Relaxed structures from a DFT study of interstitial H near the interface of amorphous Al2O3 on amorphous In3GaZn2O8

They can include metastable forms and reference structures, such as a clean host or a free molecule. Learned potentials proposed many of the starting structures, and made any amorphous part.

A periodic cell (Al52Ga10HIn30O158Zn20, charge -1), relaxed in HSE06:
271
Lattice="11 0 0 0 11 0 0 0 26.1985" pbc="T T T"
O 7.583 9.545 0.233
O 0.309 10.062 0.162
In 8.159 3.583 0.323
O 5.498 7.241 0.589
In 2.544 3.721 0.685
Zn 3.638 0.312 0.79
O 9.297 5.107 1.007
Ga 5.694 5.348 1.017
Zn 7.415 0.404 1.082
O 5.911 3.226 1.081
In 3.44 7.524 1.114
O 1.296 7.73 1.115
In 9.393 9.05 1.077
O 3.831 5.23 1.415
In 0.116 6.013 1.396
O 8.952 2.192 1.633
Zn 10.864 2.37 1.586
O 3.26 9.685 1.806
Zn 1.302 9.817 1.943
O 3.243 1.979 1.99
O 0.977 3.879 2.24
O 5.903 0.229 2.335
O 9.464 7.455 2.393
O 0.633 0.771 2.511
O 8.786 10.525 2.505
O 6.539 5.646 2.696
Zn 8.482 5.694 2.679
In 5.33 2.185 2.75
O 3.878 7.259 3.155
Ga 2.101 1.483 3.42
Zn 4.109 5.193 3.417
Zn 8.831 2.696 3.508
O 0.578 6.461 3.571
O 0.215 9.391 3.581
In 4.239 9.41 3.678
Ga 10.161 10.955 3.672
O 7.103 1.99 3.932
O 9.428 4.468 3.982
O 6.224 8.823 3.976
Ga 10.248 7.724 4.105
O 4.698 3.518 4.233
In 7.147 10.693 4.166
In 0.625 4.408 4.288
Zn 2.288 7.063 4.32
O 2.716 0.056 4.406
In 6.495 6.87 4.544
O 9.989 1.511 4.606
O 1.709 2.594 4.85
O 2.652 5.237 4.829
H 5.074 10.834 4.752
O 8.611 7.104 5.006
O 2.982 8.572 5.305
Zn 1.336 9.639 5.255
O 8.997 10.131 5.339
O 6.86 4.962 5.601
In 6.339 2.815 5.666
O 10.939 8.119 5.875
Zn 3.996 0.338 5.969
In 8.967 4.988 6.034
In 3.188 3.743 6.076
O 6.912 0.643 6.152
O 0.092 4.85 6.26
O 5.308 6.973 6.287
In 9.044 1.048 6.456
Zn 1.112 1.564 6.475
O 4.505 2.152 6.533
O 8.141 3.069 6.807
In 8.972 8.418 6.779
O 1.281 10.64 6.894
Zn 0.411 6.561 7.022
In 3.933 8.18 7.138
Zn 5.926 5.437 7.261
O 10.567 1.968 7.475
O 9.376 6.427 7.629
O 4.396 10.243 7.57
O 2.136 2.797 7.688
O 1.825 7.695 7.891
O 7.279 8.795 7.921
O 4.252 4.604 7.981
In 6.477 10.79 8.025
Ga 0.976 9.414 8.175
O 8.414 0.565 8.473
In 4.011 2.486 8.635
O 10.236 9.105 8.758
O 5.98 1.74 8.934
In 7.821 2.777 8.864
O 6.844 4.849 8.923
In 0.381 2.977 9.048
Zn 8.675 5.594 9.222
O 4.449 7.964 9.199
O 9.471 3.845 9.726
Zn 2.233 7.492 9.83
In 6.599 8.114 9.777
O 1.87 9.607 9.811
In 3.995 10.054 9.818
O 3.321 1.017 9.934
In 4.828 5.216 9.966
In 9.293 0.125 10.246
O 6.094 10.128 10.163
O 10.928 1.313 10.347
Ga 10.146 8.067 10.316
O 1.773 3.776 10.364
O 8.506 7.199 10.394
Zn 1.576 0.422 10.621
O 4.577 3.278 10.673
O 0.503 6.925 10.682
Zn 5.94 1.723 10.928
O 7.966 1.718 10.924
O 3.203 6.302 11.016
O 6.003 6.513 11.106
Ga 2.954 2.842 11.531
O 9.845 9.52 11.517
In 1.396 5.334 11.843
In 9.226 3.014 11.875
O 3.733 9.523 11.989
Zn 7.829 6.439 12.14
O 2.119 1.359 12.274
In 4.483 7.471 12.253
O 10.848 4.012 12.465
O 7.963 4.579 12.637
O 5.364 1.218 12.68
O 6.214 8.534 12.74
Zn 5.537 10.329 12.747
O 2.885 4.144 12.833
O 10.041 1.421 13.3
Ga 9.92 8.97 13.299
O 8.687 7.598 13.51
Ga 0.866 1.464 13.577
In 2.476 9.443 13.636
O 0.622 8.399 13.749
O 0.887 5.686 14.025
O 3.419 7.527 13.986
Ga 5.914 2.023 14.207
O 5.674 3.872 14.243
Al 10.971 4.229 14.19
Al 7.504 4.216 14.295
Zn 3.845 4.473 14.367
O 7.716 2.424 14.467
O 1.379 10.971 14.536
In 7.121 8.535 14.596
O 0.954 2.884 14.745
O 6.366 10.489 14.673
O 9.425 9.948 14.817
Al 0.741 7.106 14.957
O 9.465 4.484 15.094
In 9.163 1.097 15.203
O 7.279 5.691 15.372
O 3.065 9.383 15.708
Al 3.64 7.638 15.836
O 5.258 1.583 15.935
O 4.049 5.777 15.898
O 10.198 7.27 15.866
O 5.62 7.688 15.942
Al 8.967 5.981 15.964
O 1.924 6.896 16.213
Al 1.831 10.538 16.244
Al 6.162 0.079 16.297
O 3.016 3.542 16.284
Al 9.762 8.981 16.299
Al 5.761 5.867 16.398
Al 1.23 2.656 16.512
O 8.072 8.492 16.616
O 10.39 2.082 16.685
Al 2.377 5.207 16.694
O 7.843 0.425 16.786
O 2.055 1.151 16.871
O 0.289 9.742 16.917
Al 4.543 2.881 16.954
O 0.651 4.343 17.017
O 5.73 4.199 17.229
Al 9.777 3.616 17.359
O 5.495 9.861 17.384
Al 6.529 8.29 17.486
O 8.888 5.198 17.554
O 8.041 2.921 17.813
O 3.848 7.769 17.859
O 6.61 6.431 17.96
Al 7.26 4.486 18.114
O 2.588 10.277 18.203
Al 7.914 1.266 18.335
Al 4.081 9.423 18.333
O 4.193 2.052 18.446
O 2.533 5.332 18.447
Al 2.53 1.154 18.705
Al 0.829 9.659 18.659
O 1.424 2.611 18.776
Al 2.689 6.995 18.939
O 6.46 0.653 19.146
Al 1.084 4.407 19.074
O 1.308 8.036 19.139
O 10.202 3.535 19.16
O 6.795 8.575 19.238
O 10.143 9.143 19.259
O 9.324 0.929 19.353
O 0.023 5.8 19.428
O 0.787 0.253 19.536
Al 10.882 1.893 19.518
Al 7.187 6.845 19.69
O 7.476 4.795 19.865
Al 9.415 5.088 19.923
Al 10.644 7.484 19.891
Al 5.058 1.592 19.959
O 8.903 6.858 20.008
O 4.505 9.412 20.125
Al 6.351 10.039 20.277
Al 9.464 10.401 20.251
O 3.326 0.93 20.392
O 3.396 6.831 20.544
O 1.799 4.356 20.898
O 5.896 6.444 20.863
O 5.877 2.896 20.952
O 7.95 10.257 21.043
O 0.432 1.947 21.256
Al 6.09 4.693 21.33
Al 4.792 7.82 21.295
O 5.544 0.426 21.363
Al 0.944 0.237 21.458
O 2.051 9.861 21.523
Al 3.764 10.534 21.472
O 9.802 4.682 21.604
Al 2.9 5.547 21.637
O 0.123 7.475 21.601
O 10.395 10.461 21.719
O 6.136 8.851 21.94
Al 1.333 3.145 22.096
O 4.312 4.619 22.198
Al 6.463 1.744 22.296
Al 1.666 8.198 22.379
Al 0.061 5.803 22.505
O 3.587 8.315 22.577
Al 7.518 9.637 22.637
O 8.123 2.352 22.669
O 7.136 4.918 22.83
O 1.838 6.344 22.793
O 2.715 2.463 23.023
Al 8.781 4.167 22.965
O 0.575 4.09 23.329
O 3.946 10.958 23.269
O 1.003 0.448 23.422
O 8.942 8.954 23.434
Al 10.417 10.042 23.413
O 6.986 0.14 23.531
Al 4.094 3.458 23.524
O 5.538 2.451 23.669
O 9.733 5.944 23.714
O 0.699 8.837 23.837
Al 2.632 0.9 23.907
O 4.945 6.473 24.039
Al 8.487 1.543 24.231
Al 6.506 5.85 24.23
Al 4.103 7.948 24.213
Al 5.378 10.837 24.337
Al 9.186 7.438 24.386
O 9.791 0.367 24.524
O 9.291 3.412 24.579
O 7.49 7.217 24.822
O 5.351 9.138 24.791
Al 0.029 3.848 24.971
Al 0.49 0.612 25.348
O 3.952 3.419 25.3
O 2.776 8.098 25.34
O 2.296 0.647 25.578
O 7.391 1.82 25.603
Al 5.59 2.517 25.587
O 6.59 4.763 25.607
Al 0.971 8.429 25.606
O 5.045 0.803 25.748
O 0.354 2.321 25.85
O 10.219 7.772 25.761
Al 6.51 8.313 25.851
O 1.012 4.924 25.964

A periodic cell (Al52Ga10HIn30O158Zn20, net moment 1 μB), relaxed in HSE06:
271
Lattice="11 0 0 0 11 0 0 0 26.1985" pbc="T T T"
O 7.596 9.464 0.157
O 0.304 10.046 0.186
In 8.261 3.376 0.48
Zn 3.591 0.38 0.746
In 2.696 3.849 0.667
Zn 6.913 0.175 0.773
O 5.479 7.581 0.798
O 6.149 3.034 1.019
O 9.188 5.096 1.085
In 3.359 7.591 1.135
O 1.238 7.71 1.124
In 9.378 9.063 1.095
Ga 5.761 5.851 1.41
In 0.076 5.969 1.424
O 3.89 5.363 1.493
Zn 0.167 2.425 1.582
O 9.307 2.196 1.782
O 3.228 9.745 1.768
O 3.338 2.081 1.904
Zn 1.302 9.79 1.942
O 1.095 4.019 2.276
O 5.882 0.117 2.434
O 9.481 7.462 2.422
O 0.915 0.814 2.585
O 8.866 10.467 2.601
In 5.437 2.149 2.714
Zn 8.472 5.726 2.8
O 6.553 5.901 3.06
O 3.874 7.352 3.172
Ga 10.34 0.119 3.475
Ga 2.404 1.582 3.485
Zn 4.114 5.202 3.511
Zn 8.949 2.711 3.589
O 0.593 6.516 3.639
O 0.255 9.461 3.643
In 4.27 9.485 3.591
O 7.211 1.981 3.95
O 4.829 3.527 4.105
O 9.467 4.505 4.082
Ga 10.232 7.757 4.138
In 7.273 10.74 4.189
O 3.544 0.38 4.312
In 0.683 4.462 4.325
Zn 2.317 7.147 4.346
O 6.105 9.022 4.353
O 10.086 1.459 4.652
In 6.494 7.038 4.828
O 1.798 2.621 4.889
O 2.705 5.308 4.9
O 8.603 7.19 5.074
O 2.949 8.744 5.276
Zn 1.194 9.54 5.395
In 6.324 2.936 5.602
O 8.806 10.183 5.651
O 6.897 5.04 5.8
O 10.887 8.124 5.92
O 6.366 0.572 6.024
Zn 4.353 0.577 6.06
In 9.006 4.962 6.127
In 3.05 3.954 6.341
O 0.18 4.868 6.318
O 5.144 6.95 6.399
In 9.161 1.052 6.513
Zn 1.149 1.616 6.506
O 4.513 2.483 6.6
O 8.124 2.95 6.764
In 8.943 8.433 6.901
O 1.145 10.688 6.899
Zn 0.404 6.595 7.089
In 3.875 8.315 7.165
Zn 5.844 5.451 7.397
O 10.595 2.094 7.48
O 4.328 10.344 7.625
O 9.392 6.408 7.687
O 2.126 2.786 7.794
O 1.803 7.779 7.898
O 7.194 8.746 7.994
In 6.46 10.762 8.003
O 4.14 4.719 8.154
Ga 0.94 9.481 8.238
O 8.377 0.56 8.432
In 4.023 2.522 8.712
O 10.192 9.123 8.794
O 5.958 1.708 8.934
In 7.778 2.769 8.862
O 6.82 4.794 8.984
In 0.36 2.988 9.133
Zn 8.632 5.584 9.278
O 4.369 8.077 9.269
O 9.43 3.827 9.736
Zn 2.272 7.526 9.847
O 1.833 9.653 9.85
In 6.548 8.161 9.892
In 3.975 10.126 9.884
O 3.277 1.074 10.016
In 4.804 5.188 10.112
In 9.239 0.089 10.239
O 6.093 10.196 10.197
O 10.87 1.287 10.341
Ga 10.14 8.046 10.348
O 1.789 3.753 10.408
O 8.488 7.198 10.419
Zn 1.518 0.423 10.68
O 4.606 3.24 10.736
O 0.519 6.918 10.654
Zn 5.951 1.639 10.941
O 7.953 1.679 10.913
O 3.192 6.316 11.072
O 5.989 6.519 11.15
O 9.824 9.507 11.528
Ga 2.962 2.775 11.566
In 9.196 2.98 11.889
In 1.401 5.318 11.856
O 3.709 9.541 12.031
Zn 7.836 6.406 12.158
O 2.083 1.319 12.321
In 4.462 7.495 12.296
O 10.82 4.005 12.443
O 7.931 4.545 12.626
O 5.322 1.22 12.703
O 6.211 8.554 12.715
O 2.883 4.108 12.839
Zn 5.5 10.337 12.81
O 10.006 1.402 13.3
Ga 9.899 8.956 13.309
O 8.671 7.575 13.513
Ga 0.822 1.437 13.605
O 0.6 8.377 13.743
In 2.438 9.443 13.662
O 0.876 5.667 14.017
O 3.381 7.523 14.005
Ga 5.889 2.031 14.217
Al 10.945 4.216 14.168
O 5.664 3.874 14.26
Al 7.501 4.201 14.297
Zn 3.827 4.451 14.375
O 7.696 2.405 14.462
In 7.106 8.51 14.591
O 1.32 10.946 14.568
O 0.927 2.877 14.736
O 6.34 10.454 14.685
O 9.398 9.926 14.822
Al 0.725 7.085 14.953
O 9.437 4.477 15.059
In 9.132 1.071 15.205
O 7.265 5.678 15.367
O 3.036 9.367 15.73
Al 3.61 7.614 15.847
O 5.239 1.561 15.936
O 4.023 5.754 15.898
O 10.182 7.25 15.862
O 5.596 7.661 15.93
Al 8.953 5.962 15.958
O 1.896 6.866 16.219
Al 6.138 0.055 16.303
O 2.995 3.513 16.274
Al 9.739 8.956 16.304
Al 1.796 10.515 16.267
Al 5.741 5.837 16.382
Al 1.208 2.63 16.495
O 8.051 8.46 16.609
O 10.374 2.052 16.672
Al 2.355 5.177 16.687
O 7.824 0.39 16.781
O 2.04 1.134 16.873
Al 4.522 2.86 16.949
O 0.259 9.717 16.93
O 0.631 4.303 17.026
O 5.713 4.171 17.217
Al 9.769 3.58 17.365
O 5.468 9.831 17.381
O 8.883 5.165 17.54
Al 6.505 8.258 17.468
O 8.03 2.888 17.792
O 3.82 7.733 17.849
O 6.601 6.396 17.943
Al 7.252 4.456 18.083
O 2.553 10.256 18.209
Al 7.901 1.238 18.323
Al 4.043 9.391 18.307
O 4.177 2.033 18.443
O 2.52 5.288 18.438
Al 2.52 1.134 18.698
Al 0.801 9.618 18.667
O 1.403 2.566 18.798
Al 2.661 6.951 18.928
O 6.443 0.621 19.122
Al 1.079 4.364 19.074
O 1.29 7.999 19.146
O 10.181 3.493 19.163
O 6.778 8.536 19.216
O 10.117 9.089 19.254
O 9.3 0.897 19.353
O 0.019 5.755 19.438
Al 10.862 1.852 19.533
O 0.739 0.195 19.565
Al 7.176 6.813 19.666
O 7.467 4.741 19.838
Al 5.048 1.553 19.943
Al 9.408 5.041 19.923
Al 10.628 7.439 19.893
O 8.887 6.807 20.01
O 4.475 9.364 20.1
Al 6.336 9.999 20.236
Al 9.456 10.363 20.235
O 3.31 0.898 20.379
O 3.373 6.776 20.528
O 5.869 6.39 20.817
O 5.879 2.836 20.948
O 1.823 4.307 20.894
O 7.933 10.204 21.012
Al 4.767 7.777 21.234
O 5.528 0.362 21.325
O 0.408 1.901 21.268
Al 6.121 4.636 21.25
Al 3.748 10.499 21.431
Al 0.912 0.18 21.477
O 2.045 9.805 21.529
O 9.82 4.635 21.601
Al 2.911 5.499 21.646
O 0.105 7.431 21.609
O 10.363 10.39 21.727
O 6.118 8.774 21.897
Al 1.34 3.096 22.079
O 4.351 4.609 22.247
Al 6.498 1.646 22.269
Al 1.658 8.144 22.371
Al 0.063 5.753 22.5
O 3.588 8.199 22.573
Al 7.491 9.562 22.591
O 8.133 2.318 22.674
O 7.175 4.913 22.716
O 1.829 6.296 22.792
O 2.733 2.43 23.001
Al 8.804 4.134 22.968
O 3.929 10.891 23.234
O 0.599 4.046 23.321
O 1.013 0.426 23.389
O 8.875 8.839 23.436
Al 10.347 9.922 23.399
O 6.976 0.063 23.46
Al 4.131 3.378 23.512
O 5.51 2.265 23.634
O 9.729 5.867 23.724
Al 2.634 0.861 23.85
O 0.673 8.791 23.84
Al 6.479 5.746 24.114
Al 8.606 1.545 24.22
Al 4.074 7.901 24.219
O 4.938 6.421 24.287
Al 5.378 10.799 24.254
Al 9.151 7.339 24.414
O 9.817 0.278 24.491
O 9.336 3.34 24.585
O 5.365 9.09 24.701
O 7.464 7.03 24.881
Al 0.077 3.775 24.957
O 6.605 4.287 25.164
Al 0.508 0.55 25.294
O 4.026 3.34 25.298
O 2.744 8.089 25.344
O 2.325 0.573 25.517
Al 5.724 2.465 25.509
O 7.515 1.67 25.599
Al 0.931 8.4 25.608
O 5.178 0.688 25.781
O 0.394 2.248 25.82
O 10.179 7.751 25.77
Al 6.497 8.258 25.765
H 6.211 4.626 26.001
O 1.011 4.874 25.981
